Relaxed surfaces of FePGe16Si6O48 (P1)

Miller indices refer to the conventional cell with roughly a = 9.9 Å, b = 9.9 Å, c = 11.2 Å, alpha = 90.0°, beta = 90.0°, gamma = 120.0°. A slab's termination, or an adsorbate's site, needn't be the most stable one. Unless it was free, the lattice is the bulk crystal's, which may come from another functional.

A (101) slab (2 Fe, 32 Ge, 96 O, 2 P and 12 Si atoms, net moment 10 μB), relaxed in r2SCAN with the first 61 atoms held:
144
Lattice="9.9365 0 0 -4.9697 14.0979 0 0 0 27.5754" pbc="T T F"
Ge 1.051 7.696 11.894
O -0.825 10.693 11.889
Ge 3.539 0.647 12.005
O 1.786 3.741 12.034
O 4.176 10.83 12.012
Ge 8.522 0.736 12.127
O 6.596 3.625 12.137
Si 6.053 7.686 12.126
O 1.969 9.139 12.192
O 4.477 2.055 12.413
O -0.542 2.213 12.435
Si 2.684 5.047 12.364
O -0.57 7.92 12.43
O -3.1 9.11 12.388
Ge 0.178 12.044 12.363
Fe 7.721 5.05 12.527
O 4.496 7.971 12.526
Ge 5.19 12.146 12.543
O 1.922 0.94 12.57
O 6.88 0.994 12.652
O 1.72 6.319 12.675
Si 6.005 2.354 12.848
Ge -1.454 9.377 12.845
Ge 3.583 9.413 12.826
O -0.827 13.37 12.886
Ge 1.1 2.439 12.957
O 6.659 6.494 12.982
O 4.176 13.482 13.031
O 3.62 4.794 13.666
O 1.281 11.653 13.652
O -1.1 4.641 13.941
O -3.752 11.756 13.91
O 5.966 2.661 14.521
O -1.23 9.758 14.533
O 3.62 9.774 14.535
O 1.315 2.818 14.653
Ge 1.165 12.073 15.341
O 4.207 1.171 15.41
O 9.179 1.157 15.422
Ge 3.601 5.119 15.356
O 1.828 8.145 15.464
O 6.642 8.114 15.476
Si -3.807 12.146 15.487
Ge -1.321 5.123 15.563
P 5.09 2.382 15.745
O 2.022 13.55 15.689
O 4.581 6.477 15.762
Si 2.72 9.452 15.84
O -0.488 12.365 15.777
O -2.962 13.512 15.77
O -0.486 6.625 15.928
Ge -2.28 9.465 15.897
Ge 0.246 2.474 15.997
O 2.028 5.343 16.039
O 6.957 5.454 16.003
O 4.601 12.414 15.958
O 4.218 3.606 16.096
O 1.774 10.716 16.233
Ge 3.647 13.835 16.247
Si 6.099 6.802 16.254
O -3.232 10.868 16.3
O 4.193 9.337 7.369
O 6.787 2.042 7.785
O 0.844 8.367 7.854
O 5.459 8.754 7.889
O 2.337 1.856 8.016
O 9.173 0.871 8.097
O -0.31 3.699 8.58
O 4.314 6.248 8.62
O -0.766 6.539 8.625
O -3.25 13.461 8.699
O 1.654 13.537 8.707
Ge 3.591 10.2 8.827
Ge 1.262 3.03 8.869
Si 6.407 3.102 8.948
O 7.091 4.603 8.898
Ge 7.658 0.879 9.033
O 2.174 4.505 9.049
P 0.149 7.739 8.964
O 1.991 10.829 8.963
O 4.508 11.67 9.068
O -0.343 11.791 9.079
O 4.815 3.433 9.174
Si 2.234 0.795 9.275
Ge 4.933 7.723 9.274
Ge -1.22 4.968 9.389
O -2.883 10.639 9.439
Si 1.249 12.195 9.42
Ge 3.826 4.814 9.481
Ge -3.864 12.12 9.579
O -0.887 8.777 9.711
Ge -1.214 10.455 9.651
O 3.783 8.88 9.979
O 1.212 1.77 10.146
O 7.023 2.166 10.158
O 1.065 7.318 10.173
O 3.507 0.432 10.268
O 8.578 0.117 10.5
O 6.131 7.405 10.509
O 1.235 12.341 11.049
O -1.053 5.237 11.078
O 3.728 5.312 11.166
O -3.626 12.505 11.271
Ge -1.32 13.795 16.316
Ge 1.179 6.852 16.452
O -0.895 3.752 16.681
O 6.031 2.069 16.92
O 3.73 9.168 17.083
O -1.174 9.226 17.227
O 1.231 2.222 17.411
O 6.044 7.078 17.89
O 3.821 0.11 17.954
O 3.759 5.452 18.001
O 1.233 12.685 18.003
O 3.527 14.038 18.009
O 1.341 7.312 18.103
Ge -1.3 4.127 18.577
Ge 5.975 2.392 18.677
O -0.883 5.744 18.698
O 6.938 3.834 18.814
Ge 3.513 9.406 18.777
Si 2.209 13.674 18.906
Si 1.13 2.498 19.049
Ge 4.742 6.587 18.954
Ge -1.199 9.426 18.967
O 4.379 2.731 19.215
O 4.561 10.77 19.212
O -0.45 2.842 19.34
Ge 3.605 4.298 19.332
O -2.948 9.665 19.316
O 1.933 9.897 19.267
Ge 1.153 11.454 19.282
Fe -2.429 13.933 19.274
O 6.568 0.98 19.447
O 1.93 3.886 19.447
Si -3.825 10.965 19.406
O -0.517 11.003 19.465
Ge 0.507 6.71 19.685
O 4.063 8.03 19.668
O -3.273 12.333 19.81
O 1.613 1.286 19.919
O -0.639 8.156 19.93
O 2.201 12.618 20.192
O 4.632 5.403 20.315
